Relaxed structures from a DFT study of SiH2N(C(CH3)(NCH3))(CH3) adsorbed on Ru(10-15)

They can include metastable forms and reference structures, such as a clean host or a free molecule. Learned potentials proposed many of the starting structures, and made any amorphous part.

A slab (C4H11N2Ru80Si), relaxed in rev-vdW-DF2 with the first 40 atoms held:
98
Lattice="12.5651 0 0 -1.1695 10.7792 0 0 0 25" pbc="T T F"
Ru 6.883 0.747 6
Ru 6.591 3.442 6
Ru 6.299 6.136 6
Ru 6.006 8.831 6
Ru 0.308 0.034 6.134
Ru 0.016 2.728 6.134
Ru -0.276 5.423 6.134
Ru -0.569 8.118 6.134
Ru 4.544 1.856 6.803
Ru 4.252 4.551 6.803
Ru 3.96 7.246 6.803
Ru 3.667 9.941 6.803
Ru 10.535 1.143 6.937
Ru 10.242 3.838 6.937
Ru 9.95 6.533 6.937
Ru 9.657 9.227 6.937
Ru 2.498 0.271 7.607
Ru 2.205 2.966 7.607
Ru 1.913 5.661 7.607
Ru 1.621 8.355 7.607
Ru 8.196 2.252 7.741
Ru 7.903 4.947 7.741
Ru 7.611 7.642 7.741
Ru 7.318 10.337 7.741
Ru 0.159 1.381 8.411
Ru -0.134 4.075 8.411
Ru -0.426 6.77 8.411
Ru -0.718 9.465 8.411
Ru 6.149 0.667 8.544
Ru 5.857 3.362 8.544
Ru 5.564 6.057 8.544
Ru 5.272 8.752 8.544
Ru 10.385 2.49 9.214
Ru 10.092 5.185 9.214
Ru 9.8 7.88 9.214
Ru 9.508 10.574 9.214
Ru 3.81 1.777 9.348
Ru 3.518 4.471 9.348
Ru 3.225 7.166 9.348
Ru 2.933 9.861 9.348
Ru 8.336 0.907 10.006
Ru 8.032 3.603 9.995
Ru 7.757 6.298 10
Ru 7.448 8.978 9.996
Ru 1.767 0.194 10.123
Ru 1.475 2.884 10.121
Ru 1.181 5.588 10.113
Ru 0.889 8.269 10.127
Ru 6.012 2.006 10.816
Ru 5.705 4.714 10.801
Ru 5.42 7.401 10.803
Ru 5.13 10.109 10.816
Ru 11.98 1.296 10.948
Ru 11.095 9.399 10.947
Ru 11.694 3.997 10.954
Ru 11.391 6.67 10.953
Ru 3.931 0.424 11.646
Ru 9.643 2.474 11.68
Ru 3.635 3.111 11.654
Ru 9.335 5.103 11.703
Ru 3.338 5.814 11.65
Ru 9.044 7.796 11.719
Ru 3.05 8.517 11.654
Ru 8.765 10.437 11.67
Ru 1.304 4.24 12.333
Ru 0.977 6.922 12.344
Ru 0.699 9.613 12.341
Ru 1.566 1.529 12.356
Ru 7.241 3.534 12.474
Ru 6.975 6.209 12.471
Ru 6.663 8.878 12.476
Ru 7.633 0.823 12.639
Ru 11.951 2.683 13.136
Ru 11.3 8.053 13.102
Ru 5.306 1.953 13.244
Ru 5.023 4.634 13.234
Ru 11.569 5.304 13.159
Ru 4.728 7.325 13.233
Ru 4.434 10.01 13.247
Ru 10.955 10.706 13.167
Si 9.96 1.171 13.656
H 8.376 0.795 14.276
H 9.75 10.686 14.451
N 10.342 4.845 14.831
N 10.668 2.502 14.882
H 8.604 6.068 14.975
H 10.155 6.929 15.076
C 9.931 3.675 15.231
C 9.63 6.009 15.38
H 7.853 3.964 15.655
H 11.984 1.148 15.843
C 11.404 2.043 16.098
C 8.735 3.489 16.117
H 8.515 2.424 16.254
H 12.097 2.834 16.423
H 9.598 5.969 16.481
H 10.704 1.801 16.916
H 8.88 3.954 17.106

A slab (C4H11N2Ru80Si), relaxed in rev-vdW-DF2 with the first 40 atoms held:
98
Lattice="12.5651 0 0 -1.1695 10.7792 0 0 0 25" pbc="T T F"
Ru 6.883 0.747 6
Ru 6.591 3.442 6
Ru 6.299 6.136 6
Ru 6.006 8.831 6
Ru 0.308 0.034 6.134
Ru 0.016 2.728 6.134
Ru -0.276 5.423 6.134
Ru -0.569 8.118 6.134
Ru 4.544 1.856 6.803
Ru 4.252 4.551 6.803
Ru 3.96 7.246 6.803
Ru 3.667 9.941 6.803
Ru 10.535 1.143 6.937
Ru 10.242 3.838 6.937
Ru 9.95 6.533 6.937
Ru 9.657 9.227 6.937
Ru 2.498 0.271 7.607
Ru 2.205 2.966 7.607
Ru 1.913 5.661 7.607
Ru 1.621 8.355 7.607
Ru 8.196 2.252 7.741
Ru 7.903 4.947 7.741
Ru 7.611 7.642 7.741
Ru 7.318 10.337 7.741
Ru 0.159 1.381 8.411
Ru -0.134 4.075 8.411
Ru -0.426 6.77 8.411
Ru -0.718 9.465 8.411
Ru 6.149 0.667 8.544
Ru 5.857 3.362 8.544
Ru 5.564 6.057 8.544
Ru 5.272 8.752 8.544
Ru 10.385 2.49 9.214
Ru 10.092 5.185 9.214
Ru 9.8 7.88 9.214
Ru 9.508 10.574 9.214
Ru 3.81 1.777 9.348
Ru 3.518 4.471 9.348
Ru 3.225 7.166 9.348
Ru 2.933 9.861 9.348
Ru 8.352 0.906 10.011
Ru 8.052 3.599 10.008
Ru 7.77 6.296 10.005
Ru 7.464 8.995 10.02
Ru 1.772 0.191 10.113
Ru 1.475 2.893 10.122
Ru 1.186 5.575 10.123
Ru 0.883 8.278 10.119
Ru 6.002 2.013 10.798
Ru 5.71 4.712 10.796
Ru 5.399 7.393 10.789
Ru 5.104 10.105 10.81
Ru 11.96 1.295 10.936
Ru 11.669 3.979 10.918
Ru 11.373 6.694 10.935
Ru 11.092 9.378 10.934
Ru 3.929 0.442 11.644
Ru 3.628 3.124 11.648
Ru 3.347 5.814 11.647
Ru 3.089 8.511 11.566
Ru 9.63 2.412 11.743
Ru 9.343 5.096 11.728
Ru 9.018 7.791 11.731
Ru 8.742 10.491 11.749
Ru 1.563 1.53 12.326
Ru 1.259 4.209 12.328
Ru 0.988 6.875 12.371
Ru 0.704 9.665 12.364
Ru 7.543 0.814 12.48
Ru 7.249 3.518 12.476
Ru 6.977 6.202 12.469
Ru 6.645 8.907 12.489
Ru 11.885 2.649 13.081
Ru 11.544 5.359 13.128
Ru 11.018 10.745 13.077
Ru 5.32 1.962 13.237
Ru 5.042 4.624 13.233
Ru 11.336 8.054 13.152
Ru 4.77 7.315 13.317
Ru 4.418 10.074 13.325
Si 2.543 8.324 13.86
N 1.265 7.194 14.578
H 3.055 9.71 14.606
H 3.72 7.339 14.688
N 11.479 6.678 14.771
C -0.093 7.672 14.905
H 2.611 5.63 15.073
H 0.901 5.292 15.435
H 9.655 5.861 15.39
C 1.68 6.069 15.452
C 10.446 6.502 15.799
H 0.574 9.45 15.899
H 9.991 7.457 16.102
C -0.144 8.636 16.07
H 11.427 9.088 16.183
H 1.839 6.423 16.485
H 10.884 6.014 16.687
H 0.117 8.134 17.02

A slab (C4H11N2Ru80Si), relaxed in rev-vdW-DF2 with the first 40 atoms held:
98
Lattice="12.5651 0 0 -1.1695 10.7792 0 0 0 25" pbc="T T F"
Ru 6.883 0.747 6
Ru 6.591 3.442 6
Ru 6.299 6.136 6
Ru 6.006 8.831 6
Ru 0.308 0.034 6.134
Ru 0.016 2.728 6.134
Ru -0.276 5.423 6.134
Ru -0.569 8.118 6.134
Ru 4.544 1.856 6.803
Ru 4.252 4.551 6.803
Ru 3.96 7.246 6.803
Ru 3.667 9.941 6.803
Ru 10.535 1.143 6.937
Ru 10.242 3.838 6.937
Ru 9.95 6.533 6.937
Ru 9.657 9.227 6.937
Ru 2.498 0.271 7.607
Ru 2.205 2.966 7.607
Ru 1.913 5.661 7.607
Ru 1.621 8.355 7.607
Ru 8.196 2.252 7.741
Ru 7.903 4.947 7.741
Ru 7.611 7.642 7.741
Ru 7.318 10.337 7.741
Ru 0.159 1.381 8.411
Ru -0.134 4.075 8.411
Ru -0.426 6.77 8.411
Ru -0.718 9.465 8.411
Ru 6.149 0.667 8.544
Ru 5.857 3.362 8.544
Ru 5.564 6.057 8.544
Ru 5.272 8.752 8.544
Ru 10.385 2.49 9.214
Ru 10.092 5.185 9.214
Ru 9.8 7.88 9.214
Ru 9.508 10.574 9.214
Ru 3.81 1.777 9.348
Ru 3.518 4.471 9.348
Ru 3.225 7.166 9.348
Ru 2.933 9.861 9.348
Ru 8.353 0.904 10.003
Ru 8.053 3.602 10.008
Ru 7.761 6.301 10.008
Ru 7.462 8.99 10.022
Ru 1.765 0.19 10.123
Ru 1.477 2.881 10.125
Ru 1.185 5.583 10.123
Ru 0.877 8.268 10.107
Ru 6.001 2.014 10.792
Ru 5.704 4.717 10.789
Ru 5.408 7.401 10.783
Ru 5.109 10.104 10.787
Ru 11.966 1.297 10.926
Ru 11.671 3.995 10.931
Ru 11.385 6.696 10.928
Ru 11.088 9.382 10.928
Ru 3.929 0.425 11.639
Ru 3.344 5.827 11.646
Ru 3.083 8.507 11.567
Ru 9.627 2.412 11.746
Ru 3.631 3.122 11.651
Ru 9.321 5.11 11.752
Ru 9.038 7.795 11.759
Ru 8.739 10.492 11.759
Ru 1.562 1.552 12.332
Ru 1.281 4.23 12.332
Ru 0.974 6.888 12.357
Ru 7.578 0.854 12.464
Ru 7.245 3.513 12.469
Ru 6.963 6.219 12.47
Ru 6.637 8.892 12.489
Ru 0.69 9.637 12.473
Ru 11.884 2.655 13.074
Ru 11.588 5.351 13.076
Ru 11.233 8.009 13.083
Ru 10.944 10.76 13.084
Ru 5.325 1.96 13.228
Ru 5.028 4.626 13.223
Ru 4.661 7.321 13.337
Ru 4.457 10.092 13.318
Si 2.481 8.826 13.87
H 0.976 9.975 14.094
H 3.359 10.325 14.599
N 4.448 7.175 15.404
H 6.513 6.866 15.49
N 2.268 8.01 15.466
H 0.256 8.58 15.523
C 5.639 6.715 16.133
C 3.329 7.398 16.071
C 0.989 8.091 16.178
H 5.579 5.638 16.369
H 0.599 7.09 16.416
H 5.795 7.288 17.061
H 1.071 8.682 17.104
C 3.161 6.981 17.506
H 2.261 6.359 17.612
H 4.014 6.404 17.869
H 3.026 7.859 18.157

A slab (C4H11N2Ru80Si), relaxed in rev-vdW-DF2 with the first 40 atoms held:
98
Lattice="12.5651 0 0 -1.1695 10.7792 0 0 0 25" pbc="T T F"
Ru 6.883 0.747 6
Ru 6.591 3.442 6
Ru 6.299 6.136 6
Ru 6.006 8.831 6
Ru 0.308 0.034 6.134
Ru 0.016 2.728 6.134
Ru -0.276 5.423 6.134
Ru -0.569 8.118 6.134
Ru 4.544 1.856 6.803
Ru 4.252 4.551 6.803
Ru 3.96 7.246 6.803
Ru 3.667 9.941 6.803
Ru 10.535 1.143 6.937
Ru 10.242 3.838 6.937
Ru 9.95 6.533 6.937
Ru 9.657 9.227 6.937
Ru 2.498 0.271 7.607
Ru 2.205 2.966 7.607
Ru 1.913 5.661 7.607
Ru 1.621 8.355 7.607
Ru 8.196 2.252 7.741
Ru 7.903 4.947 7.741
Ru 7.611 7.642 7.741
Ru 7.318 10.337 7.741
Ru 0.159 1.381 8.411
Ru -0.134 4.075 8.411
Ru -0.426 6.77 8.411
Ru -0.718 9.465 8.411
Ru 6.149 0.667 8.544
Ru 5.857 3.362 8.544
Ru 5.564 6.057 8.544
Ru 5.272 8.752 8.544
Ru 10.385 2.49 9.214
Ru 10.092 5.185 9.214
Ru 9.8 7.88 9.214
Ru 9.508 10.574 9.214
Ru 3.81 1.777 9.348
Ru 3.518 4.471 9.348
Ru 3.225 7.166 9.348
Ru 2.933 9.861 9.348
Ru 8.338 0.911 10.015
Ru 8.042 3.604 10.002
Ru 7.766 6.294 10.005
Ru 7.452 8.978 9.995
Ru 1.762 0.194 10.132
Ru 1.466 2.881 10.125
Ru 1.182 5.585 10.117
Ru 0.889 8.27 10.114
Ru 6.006 2.019 10.784
Ru 5.703 4.712 10.793
Ru 5.413 7.401 10.799
Ru 5.122 10.101 10.8
Ru 11.972 1.297 10.938
Ru 11.377 6.688 10.915
Ru 11.684 3.987 10.971
Ru 11.102 9.388 10.967
Ru 3.927 0.416 11.616
Ru 3.348 5.812 11.647
Ru 9.629 2.468 11.712
Ru 3.623 3.118 11.65
Ru 9.331 5.104 11.726
Ru 9.038 7.793 11.722
Ru 3.055 8.51 11.65
Ru 8.768 10.435 11.674
Ru 1.3 4.24 12.336
Ru 0.983 6.921 12.333
Ru 0.727 9.605 12.333
Ru 1.56 1.53 12.36
Ru 7.247 3.556 12.458
Ru 6.967 6.204 12.466
Ru 6.651 8.862 12.462
Ru 7.648 0.797 12.635
Ru 11.625 5.359 13.119
Ru 11.338 8.04 13.115
Ru 5.26 1.907 13.229
Ru 11.893 2.679 13.177
Ru 5.017 4.65 13.225
Ru 4.731 7.312 13.232
Ru 11.015 10.704 13.17
Ru 4.43 10.06 13.288
Si 10.086 1.077 13.662
H 11.482 3.994 14.328
H 10.854 9.336 14.317
N 8.538 0.509 14.585
C 7.379 1.345 14.725
N 6.095 0.728 14.829
H 8.146 9.336 14.831
H 8.503 3.161 15.088
C 7.435 10.014 15.327
H 6.446 9.534 15.364
C 7.641 2.618 15.504
H 6.773 3.291 15.496
H 4.368 0.357 15.967
C 5.394 0.715 16.125
H 7.793 10.22 16.351
H 5.349 1.72 16.574
H 7.889 2.358 16.552
H 5.901 0.033 16.83

A slab (C4H11N2Ru80Si), relaxed in rev-vdW-DF2 with the first 40 atoms held:
98
Lattice="12.5651 0 0 -1.1695 10.7792 0 0 0 25" pbc="T T F"
Ru 6.883 0.747 6
Ru 6.591 3.442 6
Ru 6.299 6.136 6
Ru 6.006 8.831 6
Ru 0.308 0.034 6.134
Ru 0.016 2.728 6.134
Ru -0.276 5.423 6.134
Ru -0.569 8.118 6.134
Ru 4.544 1.856 6.803
Ru 4.252 4.551 6.803
Ru 3.96 7.246 6.803
Ru 3.667 9.941 6.803
Ru 10.535 1.143 6.937
Ru 10.242 3.838 6.937
Ru 9.95 6.533 6.937
Ru 9.657 9.227 6.937
Ru 2.498 0.271 7.607
Ru 2.205 2.966 7.607
Ru 1.913 5.661 7.607
Ru 1.621 8.355 7.607
Ru 8.196 2.252 7.741
Ru 7.903 4.947 7.741
Ru 7.611 7.642 7.741
Ru 7.318 10.337 7.741
Ru 0.159 1.381 8.411
Ru -0.134 4.075 8.411
Ru -0.426 6.77 8.411
Ru -0.718 9.465 8.411
Ru 6.149 0.667 8.544
Ru 5.857 3.362 8.544
Ru 5.564 6.057 8.544
Ru 5.272 8.752 8.544
Ru 10.385 2.49 9.214
Ru 10.092 5.185 9.214
Ru 9.8 7.88 9.214
Ru 9.508 10.574 9.214
Ru 3.81 1.777 9.348
Ru 3.518 4.471 9.348
Ru 3.225 7.166 9.348
Ru 2.933 9.861 9.348
Ru 8.345 0.908 10.008
Ru 8.042 3.593 10.006
Ru 7.748 6.298 10.017
Ru 7.449 9.001 9.997
Ru 1.765 0.198 10.111
Ru 1.465 2.878 10.119
Ru 1.178 5.577 10.125
Ru 0.884 8.268 10.118
Ru 6.004 2.014 10.803
Ru 5.711 4.714 10.801
Ru 5.423 7.401 10.81
Ru 5.118 10.107 10.801
Ru 11.962 1.286 10.937
Ru 11.391 6.692 10.939
Ru 11.677 3.994 10.971
Ru 11.102 9.385 10.954
Ru 3.933 0.426 11.645
Ru 3.34 5.814 11.64
Ru 3.041 8.51 11.643
Ru 9.625 2.401 11.724
Ru 3.618 3.109 11.65
Ru 9.336 5.068 11.71
Ru 9.056 7.862 11.674
Ru 8.755 10.496 11.717
Ru 1.552 1.525 12.334
Ru 1.301 4.21 12.333
Ru 0.986 6.909 12.341
Ru 0.76 9.632 12.306
Ru 7.551 0.823 12.474
Ru 7.246 3.496 12.475
Ru 6.656 8.925 12.474
Ru 7.027 6.218 12.597
Ru 11.899 2.659 13.128
Ru 5.311 1.942 13.233
Ru 5.016 4.595 13.239
Ru 11.551 5.328 13.16
Ru 4.711 7.367 13.239
Ru 11.416 8.036 13.18
Ru 4.433 10.022 13.232
Ru 10.977 10.696 13.159
Si 9.304 6.578 13.691
H 5.872 6.093 14.078
H 11.375 3.946 14.309
H 8.176 9.43 14.752
N 11.134 9.414 14.924
N 9.384 7.696 15.083
C 10.756 8.108 15.231
H 1.027 0.233 15.419
C 8.333 8.613 15.492
H 7.391 8.054 15.584
H 0.616 9.415 15.612
C -0.325 9.976 15.732
H 11.235 6.263 16.191
H 0.036 7.408 16.178
C 11.512 7.321 16.278
H 8.58 9.074 16.463
H -0.618 9.979 16.795
H 11.217 7.663 17.288

A slab (C4H11N2Ru80Si), relaxed in rev-vdW-DF2 with the first 40 atoms held:
98
Lattice="12.5651 0 0 -1.1695 10.7792 0 0 0 25" pbc="T T F"
Ru 6.883 0.747 6
Ru 6.591 3.442 6
Ru 6.299 6.136 6
Ru 6.006 8.831 6
Ru 0.308 0.034 6.134
Ru 0.016 2.728 6.134
Ru -0.276 5.423 6.134
Ru -0.569 8.118 6.134
Ru 4.544 1.856 6.803
Ru 4.252 4.551 6.803
Ru 3.96 7.246 6.803
Ru 3.667 9.941 6.803
Ru 10.535 1.143 6.937
Ru 10.242 3.838 6.937
Ru 9.95 6.533 6.937
Ru 9.657 9.227 6.937
Ru 2.498 0.271 7.607
Ru 2.205 2.966 7.607
Ru 1.913 5.661 7.607
Ru 1.621 8.355 7.607
Ru 8.196 2.252 7.741
Ru 7.903 4.947 7.741
Ru 7.611 7.642 7.741
Ru 7.318 10.337 7.741
Ru 0.159 1.381 8.411
Ru -0.134 4.075 8.411
Ru -0.426 6.77 8.411
Ru -0.718 9.465 8.411
Ru 6.149 0.667 8.544
Ru 5.857 3.362 8.544
Ru 5.564 6.057 8.544
Ru 5.272 8.752 8.544
Ru 10.385 2.49 9.214
Ru 10.092 5.185 9.214
Ru 9.8 7.88 9.214
Ru 9.508 10.574 9.214
Ru 3.81 1.777 9.348
Ru 3.518 4.471 9.348
Ru 3.225 7.166 9.348
Ru 2.933 9.861 9.348
Ru 8.343 0.898 10.013
Ru 8.04 3.593 9.997
Ru 7.752 6.295 10.01
Ru 7.435 9.014 10.022
Ru 1.765 0.196 10.11
Ru 1.475 2.883 10.115
Ru 1.175 5.583 10.125
Ru 0.885 8.273 10.13
Ru 6.006 2.016 10.804
Ru 5.705 4.703 10.806
Ru 5.429 7.409 10.809
Ru 5.124 10.107 10.777
Ru 11.958 1.298 10.91
Ru 11.381 6.685 10.931
Ru 11.68 4.001 10.971
Ru 11.103 9.38 10.964
Ru 3.922 0.435 11.644
Ru 3.326 5.813 11.646
Ru 3.047 8.487 11.628
Ru 9.623 2.405 11.726
Ru 3.639 3.125 11.65
Ru 9.343 5.046 11.702
Ru 9.048 7.868 11.671
Ru 8.753 10.507 11.739
Ru 1.564 1.534 12.326
Ru 1.306 4.22 12.332
Ru 0.734 9.634 12.328
Ru 0.973 6.916 12.354
Ru 7.562 0.825 12.47
Ru 7.244 3.48 12.476
Ru 6.986 6.186 12.523
Ru 6.721 8.886 12.703
Ru 11.915 2.649 13.116
Ru 11.052 10.746 13.114
Ru 5.309 1.947 13.229
Ru 4.996 4.611 13.233
Ru 11.597 5.321 13.18
Ru 4.71 7.309 13.249
Ru 11.326 8.072 13.153
Ru 4.348 10.066 13.192
Si 9.488 6.522 13.62
H 11.491 3.946 14.331
H 11.071 9.397 14.338
N 7.85 6.704 14.48
C 7.411 8.102 14.613
N 6.016 8.283 14.626
H 9.316 8.779 15.328
H 7.87 4.829 15.439
H 4.376 9.366 15.415
H 8.057 10.013 15.421
C 8.253 8.94 15.547
C 7.525 5.852 15.644
C 5.434 9.14 15.672
H 6.433 5.829 15.795
H 5.979 10.081 15.819
H 8.019 6.227 16.556
H 5.408 8.584 16.626
H 8.07 8.665 16.602
